Relaxed structures: amorphous Zn80Ga20 oxide

A learned potential made each cell by melting and quenching, and DFT then relaxed it at 0 K.

A cell of the glass, with its volume free (Ga10O54Zn39), relaxed in r2SCAN+rVV10:
103
Lattice="10.7523 0 0 0 10.7523 0 0 0 10.7523" pbc="T T T"
Zn 7.577 8.802 0.012
O 3.543 7.734 0.079
O 9.25 2.482 0.224
O 1.515 1.232 0.272
Zn 1.229 5.143 0.394
O 3 4.284 0.552
O 8.765 7.427 0.822
O 8.096 10.393 0.895
O 0.597 9.195 0.982
Ga 0.084 2.126 1.119
Zn 7.51 3.054 1.082
O 4.444 10.478 1.212
Ga 4.286 8.576 1.527
Zn 2.814 0.717 1.604
O 8.079 4.922 1.665
O 0.39 6.3 1.847
O 6.015 8.008 1.811
Ga 10.252 7.961 1.795
O 0.71 3.608 1.99
Zn 7.456 6.666 2.239
Zn 2.771 3.776 2.369
Zn 9.918 4.837 2.423
Zn 8.368 0.393 2.606
Zn 5.429 1.004 2.587
O 10.271 1.09 2.602
O 7.081 1.965 2.589
O 3.78 2.139 2.678
O 2.908 8.323 2.741
Zn 0.642 10.217 2.727
Zn 1.887 6.671 3.089
O 2.28 0.116 3.544
O 3.139 5.268 3.469
O 10.394 8.731 3.52
Zn 6.298 8.851 3.616
Zn 7.587 3.316 3.966
O 7.777 7.432 3.983
O 4.904 10.461 3.979
Zn 10.671 2.371 4.076
O 9.452 3.956 4.11
O 7.576 10.278 4.149
Ga 3.4 9.316 4.25
O 6.229 4.691 4.346
Zn 4.674 5.997 4.33
Ga 3.071 1.646 4.363
O 4.8 7.926 4.664
O 1.736 2.845 4.768
O 0.937 6.267 4.79
Zn 8.831 8.989 4.765
Zn 7.212 6.096 5.211
Zn 0.593 8.071 5.293
Zn 6.12 0.451 5.4
Zn 2.292 4.782 5.357
Zn 10.305 5.1 5.518
O 7.094 2.19 5.571
O 4.277 1.871 5.746
O 2.226 9.059 5.67
O 10.245 1.488 5.781
Zn 5.402 3.496 5.784
O 4.117 5.096 6.036
O 8.695 5.628 6.443
O 9.77 8.438 6.382
Ga 8.591 1.582 6.529
Zn 5.237 8.364 6.494
Zn 0.894 2.477 6.705
O 0.887 4.437 6.829
O 6.408 6.876 6.908
O 5.071 10.261 6.957
O 8.032 10.62 6.95
Zn 8.286 7.387 7.355
Zn 3.829 1.054 7.489
Zn 2.652 8.92 7.462
O 6.145 4.134 7.652
Ga 7.961 4.509 7.695
Ga 4.846 5.653 7.675
Zn 9.603 9.742 7.82
O 8.78 2.875 7.858
O 3.984 7.524 7.876
O 1.973 1.542 7.986
Zn 6.631 10.346 8.184
Zn 1.606 5.242 8.422
O 3.518 4.786 8.724
O 10.166 0.365 9.002
O 8.654 8.345 8.976
Zn 5.947 2.753 9.057
O 2.093 9.62 9.081
Ga 1.209 0.459 9.3
O 4.26 1.719 9.316
Zn 9.873 3.433 9.338
O 8.742 5.213 9.271
O 6.877 1.093 9.452
Ga 4.814 7.823 9.514
Zn 2.759 2.987 9.644
O 0.91 3.777 9.711
O 5.763 6.251 9.67
O 0.866 6.62 9.688
O 5.929 9.257 9.689
Zn 9.722 6.918 9.764
Zn 8.661 0.72 10.183
Zn 5.28 0.345 10.352
Zn 1.684 8.262 10.435
Zn 4.534 4.963 10.522
Zn 7.32 5.405 10.575
O 6.157 3.783 10.69

A cell of the glass, with its volume free (Ga10O54Zn39), relaxed in r2SCAN+rVV10:
103
Lattice="10.9158 0 0 0 10.9158 0 0 0 10.9158" pbc="T T T"
O 6.692 4.617 0.036
O 6.042 7.662 0.147
Ga 5.411 5.922 0.176
Zn 1.655 1.86 0.301
O 7.653 1.92 0.331
Zn 2.522 9.689 0.544
O 0.073 2.904 0.631
O 8.263 9.435 0.679
Ga 8.376 4.67 0.815
O 2.673 3.624 0.936
Zn 10.174 9.601 1.047
Zn 0.986 4.679 1.071
O 2.73 0.56 1.164
O 5.55 0.128 1.285
O 8.634 6.41 1.33
O 2.722 7.893 1.286
Zn 6.405 9.316 1.4
O 4.79 5.569 1.887
Zn 6.673 1.603 1.97
O 10.003 0.323 2.177
Zn 10.227 2.202 2.274
O 8.696 3.552 2.315
Ga 3.938 3.981 2.253
Zn 4.025 0.789 2.475
Zn 4.245 7.303 2.459
O 5.026 2.552 2.718
O 0.687 5.76 2.773
Zn 9.81 6.722 2.804
O 10.733 8.543 2.759
Zn 1.562 7.695 2.864
O 5.759 8.442 2.931
Ga 10.085 10.099 3.618
O 0.471 2.772 3.753
O 3.112 4.45 3.85
Zn 8.045 2.994 3.972
Ga 1.27 4.46 3.971
O 3.146 7.988 4.036
O 7.04 1.232 4.052
Zn 7.235 7.881 4.111
O 8.461 9.505 4.19
O 4.027 0.284 4.314
Zn 4.612 9.311 4.31
O 8.868 6.628 4.536
Zn 5.258 1.98 4.728
O 0.096 0.059 4.947
O 5.986 6.412 4.977
Zn 4.437 5.179 5.128
Ga 7.329 10.6 5.111
Ga 0.501 1.841 5.339
Zn 7.648 5.492 5.469
O 6.148 9.212 5.534
O 0.676 4.832 5.628
O 8.059 3.606 5.703
O 5.164 3.523 5.839
Zn 10.323 6.279 5.813
Zn 2.459 7.626 5.791
O 0.579 7.836 5.957
Ga 3.323 0.451 6.054
O 2.187 1.88 6.176
Zn 0.504 9.743 6.33
O 3.314 6.028 6.536
Zn 5.793 7.46 6.563
O 2.525 9.798 6.608
O 4.991 0.857 6.695
O 7.902 0.093 6.847
O 10.592 2.229 6.936
Ga 6.608 3.651 6.941
Zn 1.929 4.765 7.002
O 6.909 5.412 7.435
Zn 8.997 1.589 7.611
O 10.182 6.002 7.808
Ga 6.314 0.648 7.853
Zn 1.333 2.128 8.011
O 4.783 8.09 7.968
O 10.394 9.496 7.97
Zn 0.206 7.671 8.06
O 7.101 2.358 8.197
Zn 8.443 9.451 8.154
Zn 3.662 6.544 8.409
Zn 3.096 9.304 8.366
Zn 8.376 5.84 8.59
O 1.735 3.956 8.698
O 2.026 7.659 8.741
O 8.04 7.751 8.94
O 6.723 10.374 9.173
Zn 0.042 4.891 9.258
O 9.447 0.819 9.415
Zn 0.215 10.64 9.387
O 1.651 0.99 9.457
Zn 5.62 8.777 9.551
O 4.626 2.318 9.809
O 4.155 5.481 9.85
Zn 3.331 3.744 9.914
O 9.122 4.36 9.961
O 3.905 9.798 10.001
Zn 6.406 2.925 10.08
Zn 9.475 2.467 10.395
Zn 7.953 0.129 10.584
Zn 4.347 0.646 10.606
Zn 1.58 7.438 10.641
O 0.447 5.977 10.76
Zn 8.121 7.611 10.846
O 0.677 9.317 10.765

A cell of the glass, with its volume free (Ga10O54Zn39), relaxed in r2SCAN+rVV10:
103
Lattice="10.8461 0 0 0 10.8461 0 0 0 10.8461" pbc="T T T"
Zn 2.799 2.57 0.21
O 4.901 6.333 0.173
O 10.429 8.555 0.233
O 3.573 0.775 0.344
O 4.505 3.489 0.294
Ga 7.394 10.44 0.401
Zn 5.3 8.164 0.498
Zn 8.298 4.101 0.611
O 10.052 5.095 0.651
Zn 5.243 1.776 0.939
O 3.297 8.384 1.324
O 1.314 3.186 1.363
Zn 4.555 4.987 1.49
O 6.469 9.253 1.498
Ga 10.555 9.778 1.549
Zn 2.879 10.243 1.515
Zn 1.299 5.151 1.638
O 8.855 10.636 1.553
Zn 9.167 1.703 1.819
O 1.097 0.04 1.878
O 8.505 3.621 2.504
O 2.979 5.518 2.512
Zn 9.318 5.57 2.516
O 5.949 1.545 2.735
O 7.887 6.84 2.705
Zn 1.414 1.812 2.773
Zn 8.087 8.797 2.821
Zn 3.186 7.385 2.988
Zn 5.38 9.62 3.07
O 5.563 4.773 3.245
O 0.229 5.987 3.174
O 3.712 10.494 3.32
Zn 6.705 3.197 3.389
O 10.086 9.184 3.355
O 10.369 1.464 3.506
O 2.878 2.577 3.734
Ga 6.346 6.434 3.664
O 5.021 7.721 3.742
Zn 4.375 1.433 3.917
Zn 3.641 4.327 3.95
Zn 9.453 2.963 4.301
Zn 0.119 7.656 4.28
O 6.998 9.548 4.289
O 2.033 7.901 4.478
Ga 10.352 10.707 4.483
Zn 1.041 5.035 4.693
Zn 2.554 9.797 4.695
Zn 7.105 0.581 4.804
O 7.739 2.439 4.892
O 10.214 4.372 5.268
O 7.027 6.347 5.392
O 2.709 5.114 5.519
O 5.437 1.262 5.572
Zn 5.258 8.762 5.613
O 0.93 10.41 5.608
O 8.923 10.736 5.668
Zn 8.768 5.639 5.752
O 9.676 7.432 5.808
Zn 8.19 8.736 5.944
Zn 2.709 7.055 6.19
O 3.727 9.854 6.231
O 5.455 4.041 6.361
Zn 6.992 2.904 6.632
O 4.559 7.177 6.606
Ga 5.782 5.795 6.692
Ga 4.198 0.701 6.798
Zn 3.587 3.849 6.818
O 2.893 2.07 6.895
O 6.65 9.08 7.046
Zn 10.195 3.766 7.222
Ga 9.397 0.604 7.339
O 8.356 4.38 7.265
O 10.688 1.924 7.401
Ga 1.085 9.686 7.38
Zn 10.693 6.908 7.485
O 1.485 7.915 7.457
O 0.591 5.11 7.799
O 7.805 1.405 7.852
O 10.152 9.916 8.033
Ga 1.554 1.725 8.091
Zn 5.454 8.019 8.295
Zn 6.647 10.607 8.306
O 4.966 0.62 8.446
O 6.292 6.245 8.416
O 3.653 4.871 8.499
O 1.948 10.835 8.56
Zn 8.065 5.584 8.816
Ga 1.93 4.875 9.016
O 9.451 6.92 8.994
Zn 9.308 8.847 9.432
O 1.554 3.018 9.479
Zn 7.673 2.316 9.57
O 4.279 8.669 9.644
Zn 3.691 10.536 9.553
Zn 5.266 4.882 9.683
O 7.564 9.539 9.676
O 7.185 4.193 9.96
O 1.664 5.997 10.507
Zn 3.104 7.281 10.529
Zn 10.619 6.697 10.581
O 6.705 1.169 10.752
O 9.262 2.338 10.823
Zn 0.033 3.258 10.766

A cell of the glass, with its volume free (Ga10O55Zn40), relaxed in r2SCAN+rVV10:
105
Lattice="10.9048 0 0 0 10.9048 0 0 0 10.9048" pbc="T T T"
O 10.9 1.674 0.167
Zn 7.999 8.529 0.301
Zn 7.906 1.016 0.355
O 4.943 3.497 0.429
Zn 10.596 10.744 0.555
Ga 9.942 3.161 0.703
Zn 6.817 4.188 0.694
O 3.27 0.979 0.795
O 0.159 4.744 0.771
O 8.139 2.79 0.997
O 0.598 7.659 1.126
Ga 10.195 6.302 1.177
O 8.774 10.362 1.155
Zn 4.916 1.881 1.421
Zn 5.157 8.709 1.41
O 2.774 4.956 1.693
Zn 2.27 6.848 1.806
O 6.956 8.324 1.885
O 0.862 10.477 2.101
O 4.139 7.28 2.22
Ga 2.596 0.226 2.348
O 6.452 5.017 2.356
Zn 1.257 4.088 2.536
Zn 4.521 5.382 2.545
O 10.484 3.029 2.631
Zn 7.397 6.639 2.694
O 9.43 6.116 2.846
Zn 0.388 8.769 2.837
O 4.061 10.104 2.954
Zn 8.483 10.175 3.102
O 5.507 1.763 3.209
Zn 0.075 1.278 3.399
O 2.027 1.421 3.635
O 1.769 7.661 3.6
Zn 9.429 4.235 3.724
Zn 6.143 3.533 3.803
Zn 3.534 8.361 3.817
O 9.735 8.825 3.961
Ga 5.288 0.161 4.061
O 9.323 0.766 4.212
O 6.866 10.105 4.244
O 1.281 4.541 4.411
O 4.617 4.622 4.362
Ga 9.551 6.991 4.629
O 7.824 3.531 4.665
O 7.646 6.852 4.702
Zn 6.517 8.302 4.955
Zn 1.49 6.417 5.08
Zn 3.03 4.009 5.256
O 4.62 8.124 5.341
Ga 8.543 1.989 5.402
O 9.678 5.221 5.418
Zn 2.389 0.874 5.493
O 4.4 0.141 5.726
Zn 4.767 6.141 5.721
Zn 10.796 9.438 5.69
O 0.022 7.465 5.89
Zn 0.366 3.7 6.025
Zn 7.835 5.273 6.145
Zn 7.744 10.368 6.118
O 2.948 5.862 6.218
O 2.271 2.603 6.312
O 1.437 10.34 6.26
O 7.154 1.264 6.392
O 9.866 2.464 6.601
O 6.083 5.493 6.917
O 6.533 9.002 6.866
Ga 4.655 9.419 6.881
O 9.392 9.899 6.943
Zn 5.329 1.462 6.972
Zn 10.522 6.296 7.423
O 0.765 4.718 7.591
O 8.638 6.343 7.815
O 4.749 2.903 8.025
Zn 2.36 5.995 8.005
O 3.317 8.686 7.957
Zn 2.813 2.686 8.13
Zn 7.459 7.831 8.122
Zn 1.936 10.113 8.082
O 5.126 10.765 8.323
Zn 9.357 2.517 8.402
Ga 5.643 5.539 8.699
Ga 9.505 10.25 8.709
Zn 6.863 10.758 9.022
O 2.661 0.713 9.096
O 0.865 6.671 9.122
O 8.577 0.925 9.228
O 3.853 5.808 9.315
O 6.106 7.22 9.379
O 8.07 9.252 9.414
Zn 8.525 5.439 9.525
Zn 4.282 7.871 9.464
Zn 5.673 2.725 9.647
O 6.819 4.405 9.618
Zn 0.568 4.64 9.568
O 0.194 9.927 9.611
O 9.652 3.833 9.719
O 2.142 3.467 9.778
Ga 4.174 0.047 10.035
Zn 0.518 8.135 10.137
O 5.907 0.94 10.637
Zn 1.796 1.738 10.563
Zn 3.39 4.543 10.783
O 4.148 9.272 10.803
O 8.925 6.805 10.888

A cell of the glass, with its volume free (Ga10O55Zn40), relaxed in r2SCAN+rVV10:
105
Lattice="10.8785 0 0 0 10.8785 0 0 0 10.8785" pbc="T T T"
O 6.192 6.127 0.152
O 6.868 3.281 0.27
Zn 8.768 3.771 0.316
Ga 5.196 7.569 0.798
O 6.143 9.13 0.774
O 10.293 7.199 1.136
Ga 1.809 10.482 1.131
Zn 9.271 0.726 1.17
O 4.539 1.552 1.233
O 2.507 8.809 1.29
Ga 9.735 8.9 1.326
Ga 6.256 2.044 1.512
O 1.256 3.16 1.581
Zn 2.73 4.67 1.576
Zn 6.265 4.989 1.651
O 0.003 10.296 1.727
O 7.428 0.675 2.095
O 9.279 4.336 2.137
Ga 6.858 9.771 2.319
Zn 3.025 2.069 2.354
Zn 9.232 6.345 2.503
O 4.732 7.02 2.474
O 8.422 8.783 2.635
O 2.171 0.442 2.743
Ga 10.712 3.327 2.741
O 1.981 5.86 2.793
Zn 2.866 7.564 2.751
O 6.218 3.366 2.874
O 9.911 1.675 2.967
O 7.342 6.049 3.031
O 3.452 3.667 3.33
Zn 0.273 0.235 3.603
Zn 7.795 4.193 3.604
Zn 6.074 7.262 3.899
O 6.025 9.5 3.936
Zn 8.493 0.93 4.065
O 0.396 4.051 4.34
Ga 2.214 4.678 4.333
O 10.121 6.766 4.292
Zn 2.899 10.399 4.306
Zn 4.947 2.93 4.38
O 2.592 8.548 4.421
Zn 8.881 8.503 4.534
O 9.589 10.313 4.724
O 4.168 0.998 4.784
Zn 0.917 7.601 4.93
O 7.009 1.394 5.094
Ga 5.738 0.035 5.163
Ga 10.038 5.131 5.249
O 1.259 0.267 5.31
O 8.535 4.099 5.307
O 2.143 6.148 5.528
O 5.434 7.035 5.719
Zn 3.581 7.52 5.802
Zn 2.439 1.629 5.871
O 2.52 3.525 5.95
O 5.522 3.619 6.092
O 8.12 7.707 6.063
Zn 7.364 2.872 6.339
Zn 10.704 10.309 6.353
O 0.259 8.391 6.644
Zn 5.713 5.442 6.68
Zn 6.58 8.455 6.821
O 5.644 10.139 6.794
O 10.551 5.412 7.027
Zn 1.693 5.029 7.055
Zn 9.572 7.306 7.219
Zn 3.959 3.251 7.402
O 3.285 8.109 7.584
O 2.503 1.333 7.813
O 10.243 0.327 8.07
O 8.227 2.932 8.061
Zn 1.462 7.9 8.08
Zn 0.697 1.709 8.164
O 3.306 4.964 8.16
Zn 9.683 4.203 8.347
Zn 5.471 0.455 8.358
O 6.216 5.171 8.493
O 4.938 2.318 8.809
O 6.34 8.145 8.8
Ga 4.497 8.504 8.882
Zn 8.742 1.274 9.002
O 0.553 3.415 9.048
O 9.179 7.818 9.031
Zn 2.46 10.693 9.019
Zn 6.594 3.327 9.185
O 7.119 0.429 9.32
Zn 10.142 9.569 9.277
Zn 7.411 6.482 9.431
O 4.257 10.218 9.431
O 1.185 9.289 9.533
Zn 1.969 4.686 9.601
O 1.16 6.467 9.556
Zn 4.612 5.451 9.663
O 8.927 5.17 9.873
Zn 7.18 9.55 10.005
Zn 10.204 6.577 10.192
O 3.954 7.319 10.275
Zn 3.841 2.101 10.401
O 2.044 0.96 10.711
O 9.614 2.044 10.701
Zn 2.014 7.776 10.69
Zn 0.648 2.356 10.804
O 3.445 4.152 10.794
O 8.976 9.909 10.847

A cell of the glass, with its volume free (Ga10O55Zn40), relaxed in r2SCAN+rVV10:
105
Lattice="10.9034 0 0 0 10.9034 0 0 0 10.9034" pbc="T T T"
O 0.127 6.603 0.3
Ga 4.732 7.206 0.328
O 5.46 5.503 0.374
O 1.674 2.877 0.545
Ga 3.112 4.19 0.481
O 0.085 0.444 0.625
Zn 10.614 2.381 0.647
Ga 7.948 7.817 0.556
Zn 8.949 10.729 0.653
O 6.185 8.379 0.765
O 9.51 3.948 0.955
Zn 1.541 7.76 1.07
Zn 7.774 2.919 1.307
O 9.212 8.929 1.257
O 8.025 6.198 1.389
O 3.448 7.78 1.5
O 4.256 1.588 1.641
Zn 9.943 5.691 1.718
O 8.685 1.329 1.789
Zn 2.304 1.627 1.82
Zn 4.053 10.442 1.829
Ga 6.436 5.469 1.978
Zn 0.519 10.277 2.135
O 3.502 4.424 2.239
O 6.569 3.739 2.591
Zn 4.661 3.025 2.847
Zn 3.604 6.309 2.804
O 0.863 8.478 2.761
O 2.331 10.865 2.751
O 5.632 10.171 2.892
O 5.554 6.57 3.132
Zn 6.202 8.37 3.054
Zn 9.681 8.457 3.13
Ga 9.309 1.164 3.499
O 10.019 6.43 3.484
O 10.509 2.538 3.812
O 10.129 10.425 3.773
O 7.889 8.199 4.035
Ga 6.063 0.41 4.238
Zn 1.701 9.526 4.268
O 2.631 6.402 4.41
O 7.729 1.36 4.511
O 5.146 2.019 4.467
Zn 6.716 3.284 4.583
Zn 8.392 6.381 4.594
Zn 0.712 6.584 4.582
Zn 0.852 1.869 5.181
Zn 9.769 3.782 5.221
O 7.936 4.588 5.22
O 1.331 0.036 5.647
O 4.966 4.46 5.644
O 0.772 8.308 5.625
Ga 3.898 6.006 5.656
O 5.992 10.244 5.737
O 10.865 5.238 5.913
Zn 7.454 8.812 5.854
Zn 10.524 9.888 5.873
Zn 4.077 2.728 6.041
O 2.19 2.965 5.991
O 5.243 7.217 6.07
Zn 8.484 1.111 6.379
O 10.081 2.176 6.442
Zn 6.493 5.545 6.421
O 8.793 10.071 6.648
O 8.036 7.022 6.655
Zn 1.516 4.525 6.857
Zn 2.503 0.253 7.141
O 2.787 6.063 7.195
Ga 5.76 0.344 7.318
O 4.158 1.229 7.35
Zn 9.794 6.151 7.261
Zn 1.653 7.807 7.276
Zn 4.856 8.49 7.366
O 7.059 1.619 7.569
O 2.996 9.276 7.77
Zn 10.776 2.367 8.173
O 6.081 9.678 8.291
O 5.794 5.47 8.38
O 0.321 6.927 8.376
O 8.745 5.066 8.516
Zn 7.433 6.5 8.628
Zn 8.409 9.688 8.555
O 1.442 0.966 8.745
O 1.046 3.893 8.695
Zn 3.914 5.974 8.756
O 10.297 9.678 9.061
Zn 7.85 1.692 9.318
Zn 2.349 2.558 9.341
O 4.387 7.816 9.511
O 8.258 7.88 9.629
Ga 3.309 9.343 9.627
O 9.653 2.253 9.719
Zn 0.974 5.589 9.676
Zn 5.829 4.178 9.77
Zn 10.344 7.908 9.832
Ga 0.642 10.652 9.893
O 4.026 3.191 10.016
Zn 9.28 4.217 10
O 7.739 10.793 10.093
Zn 6.117 9.783 10.267
O 2.804 5.691 10.366
O 1.733 9.255 10.534
O 6.677 2.664 10.578
O 4.336 10.58 10.622
Zn 4.988 1.614 10.777
